Relaxed structures from a DFT study of Ru on Ti's site at the top of the slip by 1/2[1-10] on (110) in TiN (Fm-3m)

They can include metastable forms and reference structures, such as a clean host or a free molecule. Learned potentials proposed many of the starting structures, and made any amorphous part.

A guest at one site (N60RuTi59), relaxed in r2SCAN with the slip held:
120
Lattice="5.9855 -4.2324 0 5.9855 4.2324 0 0 -2.1162 22.8036" pbc="T T T"
Ti 4.489 -2.116 0.799
Ti 7.482 -2.116 0.801
N 1.496 0 0.795
N 4.489 0 0.795
N 7.482 0 0.795
N 10.475 0 0.795
Ti 4.489 2.116 0.799
Ti 7.482 2.116 0.802
Ti 5.986 -4.233 2.3
N 2.993 -2.117 2.292
N 5.984 -2.116 2.292
N 8.979 -2.116 2.292
Ti 2.992 0 2.3
Ti 5.986 0 2.297
Ti 8.978 0 2.297
N 5.985 2.116 2.292
Ti 4.489 -2.116 3.773
Ti 7.482 -2.116 3.775
N 1.496 0 3.785
N 4.49 0 3.784
N 7.482 0 3.786
N 10.473 0 3.784
Ti 4.489 2.116 3.773
Ti 7.482 2.116 3.778
Ti 5.987 -4.232 5.274
N 2.992 -2.116 5.281
N 5.987 -2.116 5.281
N 8.977 -2.116 5.281
Ti 2.991 0 5.274
Ti 5.981 0 5.278
Ti 8.983 0 5.278
N 5.987 2.116 5.281
Ti 4.488 -2.116 6.778
Ti 7.482 -2.105 6.797
N 1.496 0 6.76
N 4.5 0 6.769
N 7.482 0 6.774
N 10.463 0 6.769
Ti 4.49 2.116 6.778
Ti 7.482 2.105 6.796
Ti 5.964 -4.232 8.253
N 2.99 -2.115 8.299
N 5.988 -2.118 8.299
N 8.976 -2.118 8.299
Ti 3.014 0 8.253
Ti 5.996 0 8.295
Ti 8.968 0 8.295
N 5.988 2.118 8.299
N 1.496 0 9.611
Ti 7.482 -2.19 9.715
Ti 4.49 -2.116 9.691
N 4.481 0 9.701
N 7.482 0.001 9.721
N 10.482 0 9.701
Ti 4.489 2.117 9.691
Ti 7.482 2.188 9.714
Ti 4.566 -4.233 11.712
Ru 7.482 -4.23 11.676
N 4.49 -2.116 11.688
N 7.482 -2.065 11.696
N 10.474 -2.116 11.688
Ti 4.413 0 11.712
Ti 7.482 -0.003 11.695
N 7.482 2.066 11.695
Ti 2.997 -2.09 13.118
Ti 5.981 -2.143 13.12
Ti 8.983 -2.143 13.12
N 5.973 0 13.087
N 8.991 0 13.087
Ti 5.981 2.143 13.118
N 5.948 -4.233 13.182
N 3.03 0 13.182
Ti 7.482 -4.233 14.59
N 1.496 -2.114 14.626
N 4.489 -2.116 14.62
N 7.482 -2.118 14.626
N 10.475 -2.116 14.62
Ti 7.482 0.001 14.596
Ti 4.446 -4.233 14.694
Ti 4.532 0 14.694
N 5.99 -4.232 16.124
Ti 3.001 -2.11 16.122
Ti 5.979 -2.122 16.12
Ti 8.984 -2.122 16.12
N 2.988 0 16.124
N 5.997 0 16.133
N 8.967 0 16.133
Ti 5.977 2.123 16.122
Ti 4.492 -4.232 17.642
Ti 7.482 -4.232 17.633
N 1.496 -2.114 17.623
N 4.489 -2.116 17.625
N 7.482 -2.119 17.624
N 10.475 -2.116 17.625
Ti 4.486 0 17.642
Ti 7.482 0 17.599
N 5.988 -4.232 19.117
Ti 2.997 -2.117 19.117
Ti 5.98 -2.115 19.115
Ti 8.984 -2.115 19.115
N 2.991 0 19.117
N 5.991 0 19.114
N 8.972 0 19.114
Ti 5.981 2.115 19.117
Ti 4.492 -4.232 20.606
Ti 7.482 -4.232 20.608
N 1.496 -2.116 20.61
N 4.49 -2.116 20.614
N 7.482 -2.116 20.61
N 10.474 -2.116 20.614
Ti 4.487 0 20.606
Ti 7.482 -0.001 20.613
N 5.985 -4.232 22.106
Ti 2.992 -2.118 22.103
Ti 5.987 -2.114 22.104
Ti 8.977 -2.114 22.104
N 2.993 0 22.106
N 5.984 0 22.106
N 8.98 0 22.106
Ti 5.987 2.114 22.103

A guest at one site (N60RuTi59), relaxed in r2SCAN with the slip held:
120
Lattice="5.9855 -4.2324 0 5.9855 4.2324 0 0 -2.1162 22.8036" pbc="T T T"
Ti 4.49 -2.118 0.794
Ti 7.481 -2.118 0.794
N 1.497 0 0.795
N 4.491 0 0.796
N 7.48 0 0.796
N 10.474 0 0.795
Ti 4.489 2.118 0.795
Ti 7.482 2.118 0.795
Ti 5.985 -4.233 2.302
N 2.992 -2.116 2.292
N 5.985 -2.117 2.293
N 8.979 -2.116 2.292
Ti 2.993 0 2.303
Ti 5.985 0.001 2.302
Ti 8.978 0 2.303
N 5.985 2.116 2.293
Ti 4.489 -2.117 3.776
Ti 7.482 -2.117 3.776
N 1.496 0 3.787
N 4.489 0 3.786
N 7.482 0 3.786
N 10.475 0 3.787
Ti 4.489 2.116 3.778
Ti 7.482 2.116 3.778
Ti 5.985 -4.234 5.278
N 2.992 -2.116 5.285
N 5.985 -2.116 5.282
N 8.979 -2.116 5.285
Ti 2.992 0 5.27
Ti 5.985 0.002 5.275
Ti 8.978 0 5.27
N 5.985 2.116 5.283
Ti 4.491 -2.115 6.786
Ti 7.48 -2.115 6.786
N 1.497 -0.001 6.773
N 4.489 0.001 6.773
N 7.482 0.001 6.773
N 10.474 -0.001 6.773
Ti 4.492 2.115 6.789
Ti 7.479 2.115 6.789
Ti 5.985 -4.241 8.288
N 2.993 -2.116 8.299
N 5.985 -2.116 8.286
N 8.978 -2.116 8.299
Ti 2.991 0 8.278
Ti 5.985 0.009 8.29
Ti 8.98 0 8.278
N 5.985 2.116 8.301
Ti 4.504 -2.116 9.677
Ti 7.467 -2.116 9.677
N 1.501 -0.001 9.712
N 4.486 0.001 9.712
N 7.485 0.001 9.712
N 10.47 -0.001 9.712
Ti 4.489 2.116 9.699
Ti 7.482 2.116 9.699
Ti 4.486 -4.225 11.708
Ti 7.485 -4.225 11.708
N 1.49 -2.116 11.703
N 4.478 -2.116 11.665
N 7.493 -2.116 11.665
N 10.481 -2.116 11.703
Ti 4.485 -0.007 11.708
Ti 7.486 -0.007 11.708
N 5.985 -4.252 13.09
Ti 3.021 -2.117 13.108
Ru 5.985 -2.115 13.145
Ti 8.95 -2.117 13.108
N 2.993 0 13.108
N 5.985 0.02 13.091
N 8.978 0 13.108
Ti 5.985 2.116 13.143
Ti 4.472 -4.243 14.624
Ti 7.499 -4.243 14.624
N 1.497 -2.116 14.624
N 10.474 -2.116 14.624
Ti 4.472 0.01 14.626
Ti 7.499 0.01 14.626
N 4.447 -2.116 14.673
N 7.524 -2.116 14.673
N 5.985 -4.229 16.115
Ti 5.985 -2.116 16.092
N 2.993 0 16.123
N 5.985 -0.004 16.115
N 8.978 0 16.123
Ti 5.985 2.117 16.131
Ti 2.943 -2.116 16.165
Ti 9.028 -2.116 16.165
Ti 4.487 -4.209 17.62
Ti 7.484 -4.209 17.62
N 1.496 -2.116 17.627
N 4.497 -2.116 17.612
N 7.474 -2.116 17.612
N 10.475 -2.116 17.627
Ti 4.489 -0.024 17.62
Ti 7.482 -0.024 17.62
N 5.985 -4.23 19.113
Ti 2.995 -2.116 19.118
Ti 5.985 -2.116 19.122
Ti 8.976 -2.116 19.118
N 2.993 0 19.114
N 5.985 -0.002 19.113
N 8.978 0 19.114
Ti 5.985 2.116 19.081
Ti 4.489 -4.236 20.615
Ti 7.482 -4.236 20.615
N 1.493 -2.116 20.612
N 4.487 -2.116 20.611
N 7.484 -2.116 20.611
N 10.478 -2.116 20.612
Ti 4.489 0.003 20.614
Ti 7.482 0.003 20.614
N 5.985 -4.232 22.105
Ti 2.997 -2.116 22.107
Ti 5.985 -2.116 22.098
Ti 8.974 -2.116 22.107
N 2.993 0 22.105
N 5.985 0 22.106
N 8.978 0 22.105
Ti 5.985 2.116 22.105

A guest at one site (N60RuTi59), relaxed in r2SCAN with the slip held:
120
Lattice="5.9855 -4.2324 0 5.9855 4.2324 0 0 -2.1162 22.8036" pbc="T T T"
Ti 4.49 -2.116 0.798
Ti 7.482 -2.116 0.796
N 1.496 -0.001 0.796
N 4.489 0 0.797
N 7.482 0.001 0.796
N 10.474 0 0.797
Ti 4.488 2.116 0.798
Ti 7.482 2.116 0.802
Ti 5.987 -4.233 2.3
N 2.993 -2.116 2.295
N 5.986 -2.116 2.295
N 8.977 -2.116 2.295
Ti 2.992 0 2.3
Ti 5.985 0 2.301
Ti 8.978 0 2.301
N 5.985 2.116 2.295
Ti 4.488 -2.116 3.78
Ti 7.482 -2.117 3.782
N 1.496 0 3.789
N 4.489 0 3.789
N 7.482 0 3.789
N 10.475 0 3.789
Ti 4.49 2.116 3.78
Ti 7.482 2.117 3.78
Ti 5.985 -4.233 5.279
N 2.993 -2.116 5.288
N 5.985 -2.116 5.287
N 8.978 -2.116 5.287
Ti 2.994 -0.001 5.279
Ti 5.985 0 5.28
Ti 8.978 0 5.28
N 5.986 2.117 5.288
Ti 4.49 -2.116 6.789
Ti 7.482 -2.113 6.794
N 1.496 0 6.779
N 4.49 0 6.778
N 7.482 0 6.778
N 10.474 0 6.778
Ti 4.489 2.116 6.789
Ti 7.482 2.114 6.794
Ti 5.988 -4.233 8.288
N 2.99 -2.117 8.3
N 5.988 -2.116 8.301
N 8.976 -2.116 8.301
Ti 2.99 0 8.288
Ti 5.988 0 8.286
Ti 8.975 0 8.286
N 5.988 2.116 8.3
Ti 4.489 -2.116 9.692
Ti 7.482 -2.125 9.708
N 1.496 0 9.73
N 4.482 0 9.711
N 7.482 0 9.714
N 10.482 0 9.711
Ti 4.489 2.116 9.692
Ti 7.482 2.126 9.708
N 1.496 -2.101 11.706
N 4.489 -2.116 11.687
N 7.482 -2.131 11.706
N 10.474 -2.116 11.687
Ti 4.546 0 11.686
Ti 7.482 0 11.706
Ti 10.418 0 11.686
Ti 7.482 -4.233 11.759
N 5.953 -4.232 13.026
N 3.025 0 13.026
Ti 3.003 -2.149 13.115
Ti 5.975 -2.084 13.115
Ti 8.988 -2.084 13.115
N 5.997 0 13.13
N 8.967 0 13.13
Ti 5.975 2.084 13.115
Ti 4.479 -4.232 14.632
Ru 7.482 -4.233 14.619
N 1.496 -2.144 14.624
N 4.489 -2.116 14.624
N 7.482 -2.088 14.625
N 10.475 -2.116 14.624
Ti 4.499 0 14.632
Ti 7.482 -0.001 14.609
N 5.97 -4.233 16.126
Ti 3.003 -2.116 16.125
Ti 5.975 -2.116 16.126
Ti 8.989 -2.116 16.126
N 3.008 0 16.126
N 5.984 0 16.114
N 8.98 0 16.114
Ti 5.976 2.117 16.125
Ti 7.482 -4.232 17.625
N 1.496 -2.112 17.612
N 4.489 -2.116 17.612
N 7.482 -2.121 17.612
N 10.475 -2.116 17.612
Ti 7.482 0 17.61
Ti 4.456 -4.232 17.666
Ti 4.522 0 17.666
N 5.991 -4.232 19.111
Ti 2.999 -2.103 19.099
Ti 5.98 -2.129 19.099
Ti 8.984 -2.129 19.099
N 2.987 0 19.111
N 5.989 0 19.115
N 8.975 0 19.115
Ti 5.979 2.129 19.099
Ti 4.494 -4.232 20.613
Ti 7.482 -4.233 20.613
N 1.496 -2.115 20.608
N 4.489 -2.116 20.612
N 7.482 -2.118 20.608
N 10.475 -2.116 20.612
Ti 4.484 0 20.613
Ti 7.482 0 20.593
N 5.986 -4.232 22.106
Ti 2.994 -2.118 22.11
Ti 5.984 -2.114 22.109
Ti 8.98 -2.114 22.109
N 2.992 0 22.106
N 5.989 0 22.104
N 8.975 0 22.104
Ti 5.984 2.114 22.11

A guest at one site (N60RuTi59), relaxed in r2SCAN with the slip held:
120
Lattice="5.9855 -4.2324 0 5.9855 4.2324 0 0 -2.1162 22.8036" pbc="T T T"
Ti 4.452 -2.116 0.84
Ti 7.482 -2.116 0.79
N 1.496 0.005 0.79
N 4.489 0 0.792
N 7.482 -0.005 0.79
N 10.475 0 0.792
Ti 4.527 2.116 0.84
Ti 7.482 2.116 0.771
Ti 5.977 -4.217 2.294
N 2.987 -2.116 2.299
N 5.99 -2.116 2.29
N 8.974 -2.116 2.29
Ti 3.001 0.016 2.294
Ti 5.978 -0.016 2.294
Ti 8.986 -0.016 2.294
N 5.991 2.116 2.299
Ti 4.497 -2.116 3.787
Ti 7.482 -2.116 3.783
N 1.496 0.002 3.787
N 4.489 0 3.791
N 7.482 -0.002 3.787
N 10.475 0 3.791
Ti 4.481 2.116 3.787
Ti 7.482 2.116 3.764
Ti 5.983 -4.236 5.283
N 2.99 -2.116 5.285
N 5.986 -2.116 5.287
N 8.978 -2.116 5.287
Ti 2.995 -0.004 5.283
Ti 5.982 0.003 5.282
Ti 8.982 0.003 5.282
N 5.988 2.116 5.285
Ti 4.489 -2.116 6.79
Ti 7.482 -2.115 6.789
N 1.496 -0.001 6.776
N 4.489 0 6.779
N 7.482 0.001 6.776
N 10.474 0 6.779
Ti 4.489 2.116 6.79
Ti 7.482 2.116 6.795
Ti 5.987 -4.234 8.287
N 2.993 -2.116 8.3
N 5.986 -2.116 8.3
N 8.978 -2.116 8.3
Ti 2.992 -0.002 8.287
Ti 5.985 0.002 8.288
Ti 8.979 0.002 8.288
N 5.985 2.116 8.3
Ti 4.489 -2.116 9.698
Ti 7.482 -2.116 9.701
N 1.496 0.001 9.714
N 4.489 0 9.713
N 7.482 -0.001 9.715
N 10.475 0 9.713
Ti 4.489 2.117 9.698
Ti 7.482 2.115 9.7
Ti 4.488 -4.232 11.709
Ti 7.482 -4.234 11.712
N 1.496 -2.118 11.695
N 4.488 -2.116 11.692
N 7.482 -2.115 11.694
N 10.476 -2.116 11.692
Ti 4.49 0 11.709
Ti 7.482 0 11.71
N 5.986 -4.232 13.104
Ti 2.995 -2.118 13.115
Ti 5.984 -2.115 13.114
Ti 8.98 -2.115 13.114
N 2.992 0 13.104
N 5.987 0 13.108
N 8.977 0 13.108
Ti 5.983 2.115 13.115
Ti 4.493 -4.233 14.607
Ti 7.482 -4.232 14.612
N 1.496 -2.114 14.629
N 4.489 -2.116 14.627
N 7.482 -2.118 14.63
N 10.475 -2.116 14.627
Ti 4.485 0 14.607
Ti 7.482 0 14.633
N 5.991 -4.233 16.125
Ti 2.998 -2.099 16.136
Ti 5.979 -2.133 16.135
Ti 8.985 -2.133 16.135
N 2.987 0 16.125
N 5.989 0 16.114
N 8.975 0 16.114
Ti 5.98 2.133 16.136
Ti 4.445 -4.232 17.58
Ti 7.482 -4.232 17.646
N 1.496 -2.112 17.626
N 4.489 -2.116 17.62
N 7.482 -2.12 17.626
N 10.474 -2.116 17.62
Ti 4.533 0 17.58
Ti 7.482 0 17.652
N 5.956 -4.232 19.087
Ti 3.006 -2.12 19.101
Ti 5.972 -2.112 19.102
Ti 8.992 -2.112 19.102
N 3.022 0 19.087
N 5.98 0 19.117
N 8.983 0 19.117
Ti 5.972 2.112 19.101
Ti 4.473 -4.232 20.61
Ru 7.482 -4.232 20.6
N 1.496 -2.145 20.61
N 4.489 -2.116 20.609
N 7.482 -2.088 20.61
N 10.475 -2.116 20.609
Ti 4.505 0 20.61
Ti 7.482 0 20.602
N 5.963 -4.232 22.126
Ti 3.004 -2.121 22.106
Ti 5.975 -2.111 22.106
Ti 8.989 -2.111 22.106
N 3.015 0 22.126
N 5.982 0 22.1
N 8.982 0 22.1
Ti 5.974 2.111 22.106

A guest at one site (N60RuTi59), relaxed in r2SCAN with the slip held:
120
Lattice="5.9855 -4.2324 0 5.9855 4.2324 0 0 -2.1162 22.8036" pbc="T T T"
Ti 4.476 -2.119 0.799
Ti 7.495 -2.119 0.799
N 1.499 0 0.791
N 4.464 0 0.82
N 7.507 0 0.82
N 10.472 0 0.791
Ti 4.477 2.119 0.801
Ti 7.494 2.119 0.801
Ti 5.985 -4.232 2.28
N 2.993 -2.116 2.291
N 5.985 -2.113 2.288
N 8.978 -2.116 2.291
Ti 2.955 0 2.345
Ti 5.985 0 2.301
Ti 9.016 0 2.345
N 5.985 2.113 2.288
Ti 4.483 -2.101 3.774
Ti 7.488 -2.101 3.774
N 1.491 0 3.794
N 4.493 0 3.783
N 7.478 0 3.783
N 10.48 0 3.794
Ti 4.484 2.101 3.774
Ti 7.487 2.101 3.774
Ti 5.985 -4.232 5.259
N 2.993 -2.116 5.289
N 5.985 -2.115 5.285
N 8.978 -2.116 5.289
Ti 3.007 0 5.283
Ti 5.985 -0.001 5.284
Ti 8.964 0 5.283
N 5.985 2.115 5.285
Ti 4.488 -2.123 6.797
Ti 7.483 -2.123 6.797
N 1.494 0 6.776
N 4.488 0 6.778
N 7.483 0 6.778
N 10.477 0 6.776
Ti 4.489 2.123 6.796
Ti 7.482 2.123 6.796
Ti 5.985 -4.233 8.293
N 2.993 -2.116 8.301
N 5.985 -2.117 8.297
N 8.978 -2.116 8.301
Ti 2.996 0 8.289
Ti 5.985 0.001 8.28
Ti 8.975 0 8.289
N 5.985 2.117 8.298
Ti 4.492 -2.116 9.697
Ti 7.479 -2.116 9.697
N 1.498 0 9.713
N 4.49 0 9.713
N 7.481 0 9.713
N 10.473 0 9.713
Ti 4.491 2.116 9.697
Ti 7.48 2.116 9.697
Ti 4.491 -4.233 11.709
Ti 7.48 -4.233 11.709
N 1.498 -2.116 11.693
N 4.49 -2.116 11.692
N 7.481 -2.116 11.692
N 10.473 -2.116 11.693
Ti 4.492 0 11.709
Ti 7.479 0 11.709
N 5.985 -4.233 13.108
Ti 2.996 -2.116 13.117
Ti 5.985 -2.117 13.126
Ti 8.975 -2.116 13.117
N 2.993 0 13.105
N 5.985 0.001 13.109
N 8.978 0 13.105
Ti 5.985 2.116 13.113
Ti 4.489 -4.239 14.61
Ti 7.482 -4.239 14.61
N 1.494 -2.116 14.63
N 4.488 -2.116 14.627
N 7.483 -2.116 14.627
N 10.477 -2.116 14.63
Ti 4.488 0.007 14.608
Ti 7.483 0.007 14.608
N 5.985 -4.231 16.121
Ti 3.007 -2.116 16.123
Ti 5.985 -2.115 16.122
Ti 8.964 -2.116 16.123
N 2.993 0 16.117
N 5.985 -0.001 16.121
N 8.978 0 16.117
Ti 5.985 2.116 16.147
Ti 4.484 -4.217 17.632
Ti 7.487 -4.217 17.632
N 1.491 -2.116 17.612
N 4.493 -2.116 17.623
N 7.478 -2.116 17.623
N 10.48 -2.116 17.612
Ti 4.483 -0.015 17.632
Ti 7.488 -0.015 17.632
N 5.985 -4.229 19.118
Ti 2.955 -2.116 19.061
Ti 5.985 -2.116 19.105
Ti 9.016 -2.116 19.061
N 2.993 0 19.115
N 5.985 -0.003 19.118
N 8.978 0 19.115
Ti 5.985 2.116 19.126
Ti 4.477 -4.235 20.605
Ti 7.494 -4.235 20.605
N 1.499 -2.116 20.615
N 4.464 -2.116 20.586
N 7.507 -2.116 20.586
N 10.472 -2.116 20.615
Ti 4.476 0.003 20.607
Ti 7.495 0.003 20.607
N 5.985 -4.262 22.104
Ti 2.988 -2.116 22.105
Ru 5.985 -2.116 22.105
Ti 8.983 -2.116 22.105
N 2.993 0 22.105
N 5.985 0.03 22.105
N 8.978 0 22.105
Ti 5.985 2.116 22.105
